Relaxed structures from a DFT study of the reaction SiMe3(NMe2) → SiMe3* + NMe2* (dissociative adsorption) on bare α-quartz SiO2(0001), closed by siloxane bridges

They can include metastable forms and reference structures, such as a clean host or a free molecule. Learned potentials proposed many of the starting structures, and made any amorphous part.

A slab (C5H29NO77Si36), relaxed in r2SCAN+rVV10 with the first 56 atoms held:
148
Lattice="12.8783 0 0 -6.4392 11.153 0 0 0 27.5" pbc="T T F"
O 4.898 0.035 6
H 0.004 0.703 6.009
O 0.299 1.628 6
H 8.283 2.296 6.009
O 8.578 3.221 6
H 3.683 3.89 6.009
O 3.978 4.815 6
H -0.916 5.483 6.009
O -0.621 6.408 6
H 7.363 7.076 6.009
O 7.658 8.001 6
H 2.764 8.669 6.009
O 3.058 9.595 6
H -1.836 10.263 6.009
H 6.634 0.006 6.192
H 2.035 1.599 6.192
H 10.314 3.192 6.192
H 5.714 4.786 6.192
H 1.115 6.379 6.192
H -3.484 7.972 6.192
H 4.794 9.565 6.192
O 7.541 0.274 6.441
O 2.942 1.867 6.441
O -1.658 3.46 6.441
O 6.621 5.053 6.441
O 2.022 6.647 6.441
O -2.578 8.24 6.441
O 5.701 9.833 6.441
Si 4.106 0.968 7.098
Si -0.493 2.562 7.098
Si 7.786 4.155 7.098
Si 3.187 5.748 7.098
Si -1.413 7.341 7.098
Si 6.866 8.935 7.098
Si 2.267 10.528 7.098
O 9.677 0.513 7.697
O 5.077 2.107 7.697
O 0.478 3.7 7.697
O 8.757 5.293 7.697
O 4.157 6.887 7.697
O -0.442 8.48 7.697
O -5.042 10.073 7.697
O -0.869 1.538 8.291
O 7.41 3.131 8.291
O 2.81 4.724 8.291
O -1.789 6.317 8.291
O 6.49 7.911 8.291
O 1.891 9.504 8.291
O -2.709 11.097 8.291
Si 10.744 0.739 8.89
Si 6.144 2.333 8.89
Si 1.545 3.926 8.89
Si -3.054 5.519 8.89
Si 5.225 7.113 8.89
Si 0.625 8.706 8.89
Si -3.974 10.299 8.89
O 6.546 0.881 9.458
O 1.94 2.472 9.456
O 10.224 4.067 9.457
O 5.632 5.663 9.458
O 1.021 7.252 9.457
O -3.564 8.848 9.451
O 4.704 10.44 9.457
O 10.153 1.574 10.133
O 5.551 3.169 10.131
O 0.954 4.76 10.134
O -3.645 6.355 10.133
O 4.633 7.948 10.133
O 0.036 9.541 10.134
O -4.571 11.13 10.132
Si 1.856 1.477 10.716
Si 10.14 3.074 10.718
Si 5.543 4.669 10.719
Si 0.938 6.26 10.719
Si -3.654 7.857 10.712
Si 4.621 9.448 10.719
Si 0.024 11.042 10.719
O 7.706 0.242 11.692
O 0.546 1.583 11.668
O 3.102 1.826 11.683
O 8.828 3.177 11.667
O -1.494 3.429 11.688
O 4.218 4.781 11.652
O 6.778 5.01 11.7
O -0.374 6.362 11.67
O 2.179 6.621 11.69
O 7.909 7.978 11.654
O -2.41 8.207 11.686
O 3.31 9.553 11.671
O 5.863 9.806 11.691
O -1.288 11.147 11.67
Si 7.833 0.318 13.306
Si 0.507 1.432 13.293
Si 3.232 1.911 13.297
Si 8.781 3.025 13.292
Si -1.37 3.504 13.303
Si 4.182 4.624 13.275
Si 6.911 5.097 13.321
Si -0.417 6.213 13.295
Si 2.307 6.69 13.304
Si 7.869 7.807 13.277
Si -2.288 8.287 13.3
Si 3.267 9.398 13.295
Si 5.992 9.876 13.305
Si -1.33 10.995 13.295
O 8.865 1.474 13.71
O 4.267 3.07 13.68
O -0.342 4.662 13.712
O 7.961 6.254 13.669
O 3.34 7.845 13.706
O -1.256 9.442 13.708
O -5.857 11.034 13.712
O 2.835 5.271 13.849
O 6.521 8.456 13.848
O 3.763 0.499 13.857
O 6.38 0.598 13.939
O -0.839 2.089 13.856
O 1.779 2.192 13.93
O 7.432 3.672 13.854
O 10.054 3.785 13.93
O 5.447 5.388 13.919
O -1.763 6.871 13.857
O 0.854 6.97 13.937
O -3.743 8.571 13.924
O 1.921 10.054 13.858
O 4.539 10.15 13.941
H 4.994 7.105 15.736
H 5.256 3.541 16.025
H 9.067 6.567 16.119
H 9.048 4.208 16.31
H 7.641 7.524 16.54
N 7.409 5.444 16.741
C 8.226 6.644 16.816
C 4.928 7.015 16.82
H 7.608 3.354 16.876
C 4.936 3.913 16.999
H 3.854 4.064 16.961
C 8.207 4.257 17.009
H 3.87 6.964 17.091
H 5.327 7.932 17.261
Si 5.816 5.501 17.457
H 5.126 3.125 17.732
H 8.647 6.818 17.82
H 8.628 4.243 18.028
C 5.904 5.615 19.328
H 6.412 6.526 19.652
H 6.439 4.764 19.756
H 4.903 5.626 19.769

A slab (C5H29NO77Si36), relaxed in r2SCAN+rVV10 with the first 56 atoms held:
148
Lattice="12.8783 0 0 -6.4392 11.153 0 0 0 27.5" pbc="T T F"
O 4.898 0.035 6
H 0.004 0.703 6.009
O 0.299 1.628 6
H 8.283 2.296 6.009
O 8.578 3.221 6
H 3.683 3.89 6.009
O 3.978 4.815 6
H -0.916 5.483 6.009
O -0.621 6.408 6
H 7.363 7.076 6.009
O 7.658 8.001 6
H 2.764 8.669 6.009
O 3.058 9.595 6
H -1.836 10.263 6.009
H 6.634 0.006 6.192
H 2.035 1.599 6.192
H 10.314 3.192 6.192
H 5.714 4.786 6.192
H 1.115 6.379 6.192
H -3.484 7.972 6.192
H 4.794 9.565 6.192
O 7.541 0.274 6.441
O 2.942 1.867 6.441
O -1.658 3.46 6.441
O 6.621 5.053 6.441
O 2.022 6.647 6.441
O -2.578 8.24 6.441
O 5.701 9.833 6.441
Si 4.106 0.968 7.098
Si -0.493 2.562 7.098
Si 7.786 4.155 7.098
Si 3.187 5.748 7.098
Si -1.413 7.341 7.098
Si 6.866 8.935 7.098
Si 2.267 10.528 7.098
O 9.677 0.513 7.697
O 5.077 2.107 7.697
O 0.478 3.7 7.697
O 8.757 5.293 7.697
O 4.157 6.887 7.697
O -0.442 8.48 7.697
O -5.042 10.073 7.697
O -0.869 1.538 8.291
O 7.41 3.131 8.291
O 2.81 4.724 8.291
O -1.789 6.317 8.291
O 6.49 7.911 8.291
O 1.891 9.504 8.291
O -2.709 11.097 8.291
Si 10.744 0.739 8.89
Si 6.144 2.333 8.89
Si 1.545 3.926 8.89
Si -3.054 5.519 8.89
Si 5.225 7.113 8.89
Si 0.625 8.706 8.89
Si -3.974 10.299 8.89
O -3.567 8.846 9.448
O 6.547 0.881 9.458
O 1.94 2.472 9.457
O 10.223 4.068 9.459
O 5.628 5.661 9.455
O 1.022 7.253 9.456
O 4.701 10.44 9.459
O 10.151 1.575 10.132
O 5.55 3.166 10.131
O 0.958 4.761 10.135
O -3.648 6.355 10.132
O 4.636 7.948 10.135
O 0.036 9.541 10.134
O -4.565 11.131 10.135
Si 1.859 1.479 10.718
Si 10.138 3.074 10.719
Si 5.54 4.666 10.715
Si 0.941 6.262 10.719
Si -3.657 7.857 10.71
Si 4.62 9.448 10.721
Si 0.023 11.041 10.719
O 4.214 4.772 11.648
O 7.705 0.242 11.692
O 0.548 1.582 11.67
O 3.103 1.834 11.687
O 8.824 3.177 11.668
O -1.495 3.426 11.689
O 6.778 5.01 11.693
O -0.373 6.362 11.668
O 2.181 6.626 11.691
O 7.905 7.979 11.651
O -2.412 8.208 11.681
O 3.309 9.549 11.675
O 5.861 9.81 11.692
O -1.29 11.148 11.668
Si 7.829 0.319 13.307
Si 0.507 1.432 13.296
Si 3.231 1.914 13.302
Si 8.778 3.031 13.294
Si -1.37 3.502 13.304
Si 4.178 4.624 13.272
Si 6.908 5.105 13.312
Si -0.418 6.211 13.293
Si 2.305 6.693 13.306
Si 7.865 7.81 13.275
Si -2.289 8.287 13.296
Si 3.265 9.397 13.3
Si 5.99 9.878 13.307
Si -1.334 10.995 13.293
O 8.855 1.48 13.713
O 4.263 3.074 13.697
O -0.343 4.661 13.711
O 7.959 6.258 13.669
O 3.336 7.846 13.719
O -1.258 9.442 13.705
O -5.858 11.034 13.715
O 2.833 5.272 13.847
O 6.52 8.458 13.849
O 3.76 0.5 13.856
O 6.375 0.597 13.938
O -0.84 2.087 13.857
O 1.778 2.192 13.934
O 7.436 3.689 13.864
O 10.054 3.782 13.93
O 5.442 5.395 13.904
O -1.765 6.871 13.851
O 0.851 6.97 13.937
O -3.745 8.572 13.918
O 1.921 10.058 13.861
O 4.538 10.15 13.945
H -3.234 5.707 15.766
H 5.595 3.985 16.192
H 4.666 6.207 16.174
H -4.827 8.457 16.321
H 5.632 7.586 16.688
C 9.546 5.458 16.823
N 6.612 5.727 16.793
H 7.201 3.706 16.862
H 9.502 4.37 16.906
C 5.41 6.54 16.904
C 6.3 4.315 16.962
H -2.42 5.782 17.332
C -4.699 8.15 17.36
Si 8.062 6.298 17.583
H -3.712 8.494 17.681
H 5.844 4.096 17.941
H 4.943 6.48 17.901
H 7.438 8.681 17.962
C 8.022 5.912 19.419
H 7.975 4.835 19.6
H 8.915 6.29 19.924
H 7.154 6.367 19.904

A slab (C5H29NO77Si36), relaxed in r2SCAN+rVV10 with the first 56 atoms held:
148
Lattice="12.8783 0 0 -6.4392 11.153 0 0 0 27.5" pbc="T T F"
O 4.898 0.035 6
H 0.004 0.703 6.009
O 0.299 1.628 6
H 8.283 2.296 6.009
O 8.578 3.222 6
H 3.683 3.89 6.009
O 3.978 4.815 6
H -0.916 5.483 6.009
O -0.621 6.408 6
H 7.363 7.076 6.009
O 7.658 8.001 6
H 2.764 8.669 6.009
O 3.058 9.595 6
H -1.836 10.263 6.009
H 6.634 0.006 6.192
H 2.035 1.599 6.192
H 10.314 3.192 6.192
H 5.714 4.786 6.192
H 1.115 6.379 6.192
H -3.484 7.972 6.192
H 4.794 9.565 6.192
O 7.541 0.274 6.441
O 2.942 1.867 6.441
O -1.658 3.46 6.441
O 6.621 5.054 6.441
O 2.022 6.647 6.441
O -2.578 8.24 6.441
O 5.701 9.833 6.441
Si 4.106 0.968 7.098
Si -0.493 2.562 7.098
Si 7.786 4.155 7.098
Si 3.186 5.748 7.098
Si -1.413 7.342 7.098
Si 6.866 8.935 7.098
Si 2.267 10.528 7.098
O 9.677 0.514 7.697
O 5.077 2.107 7.697
O 0.478 3.7 7.697
O 8.757 5.293 7.697
O 4.157 6.887 7.697
O -0.442 8.48 7.697
O -5.042 10.073 7.697
O -0.869 1.538 8.291
O 7.41 3.131 8.291
O 2.81 4.724 8.291
O -1.789 6.317 8.291
O 6.49 7.911 8.291
O 1.891 9.504 8.291
O -2.709 11.097 8.291
Si 10.744 0.739 8.89
Si 6.144 2.333 8.89
Si 1.545 3.926 8.89
Si -3.054 5.519 8.89
Si 5.224 7.113 8.89
Si 0.625 8.706 8.89
Si -3.974 10.299 8.89
O 6.545 0.881 9.459
O 1.941 2.472 9.457
O 10.224 4.067 9.458
O 5.63 5.663 9.458
O 1.021 7.253 9.457
O -3.564 8.847 9.45
O 4.704 10.44 9.458
O 10.153 1.573 10.134
O 5.551 3.168 10.131
O 0.953 4.76 10.134
O -3.645 6.355 10.133
O 4.633 7.949 10.134
O 0.036 9.542 10.135
O -4.57 11.13 10.133
Si 1.857 1.477 10.717
Si 10.14 3.073 10.718
Si 5.542 4.668 10.719
Si 0.938 6.26 10.718
Si -3.654 7.857 10.712
Si 4.621 9.448 10.72
Si 0.024 11.042 10.72
O 7.706 0.242 11.692
O 0.546 1.583 11.67
O 3.102 1.827 11.685
O 8.827 3.177 11.667
O -1.494 3.427 11.689
O 4.217 4.779 11.652
O 6.777 5.011 11.701
O -0.375 6.363 11.67
O 2.179 6.62 11.689
O 7.909 7.979 11.654
O -2.41 8.207 11.686
O 3.31 9.554 11.672
O 5.862 9.807 11.692
O -1.288 11.147 11.671
Si 7.833 0.318 13.307
Si 0.507 1.432 13.295
Si 3.232 1.911 13.299
Si 8.78 3.026 13.291
Si -1.371 3.504 13.303
Si 4.181 4.624 13.276
Si 6.91 5.098 13.321
Si -0.418 6.213 13.295
Si 2.306 6.69 13.304
Si 7.869 7.807 13.277
Si -2.288 8.287 13.3
Si 3.267 9.397 13.296
Si 5.991 9.876 13.306
Si -1.33 10.995 13.296
O 8.864 1.475 13.71
O 4.266 3.071 13.686
O -0.343 4.662 13.713
O 7.96 6.254 13.668
O 3.339 7.845 13.707
O -1.256 9.442 13.709
O -5.858 11.034 13.714
O 2.834 5.271 13.85
O 6.522 8.456 13.848
O 3.763 0.499 13.858
O 6.38 0.597 13.94
O -0.839 2.089 13.858
O 1.779 2.191 13.933
O 7.431 3.672 13.854
O 10.053 3.785 13.931
O 5.445 5.388 13.919
O -1.763 6.871 13.857
O 0.853 6.969 13.938
O -3.743 8.571 13.924
O 1.922 10.055 13.86
O 4.539 10.15 13.942
H 4.989 7.129 15.712
H 5.113 3.631 16.073
H 9.108 6.501 16.104
H 9.005 4.151 16.309
H 7.719 7.513 16.518
N 7.406 5.443 16.727
C 8.269 6.612 16.799
C 4.969 7.09 16.8
H 7.529 3.348 16.855
C 8.159 4.227 16.999
C 4.888 4 17.074
H 3.811 4.17 17.136
H 3.923 7.09 17.118
H 5.418 8.01 17.181
Si 5.827 5.571 17.466
H 5.131 3.204 17.782
H 8.693 6.774 17.804
H 8.569 4.194 18.022
C 5.956 5.741 19.331
H 6.495 6.648 19.614
H 6.478 4.891 19.777
H 4.966 5.793 19.791
